Relaxed crystal structures

AcCrO3 (Pm-3m), relaxed in r2SCAN:
{"group": "Pm-3m", "cell": {"a": 3.935}, "sites": [["Ac", "1a", 0, 0, 0], ["Cr", "1b", 0.5, 0.5, 0.5], ["O", "3c", 0, 0.5, 0.5]]}

AcCrO3 (Pm-3m), relaxed in PBEsol:
{"group": "Pm-3m", "cell": {"a": 3.894}, "sites": [["Ac", "1a", 0, 0, 0], ["Cr", "1b", 0.5, 0.5, 0.5], ["O", "3c", 0, 0.5, 0.5]]}
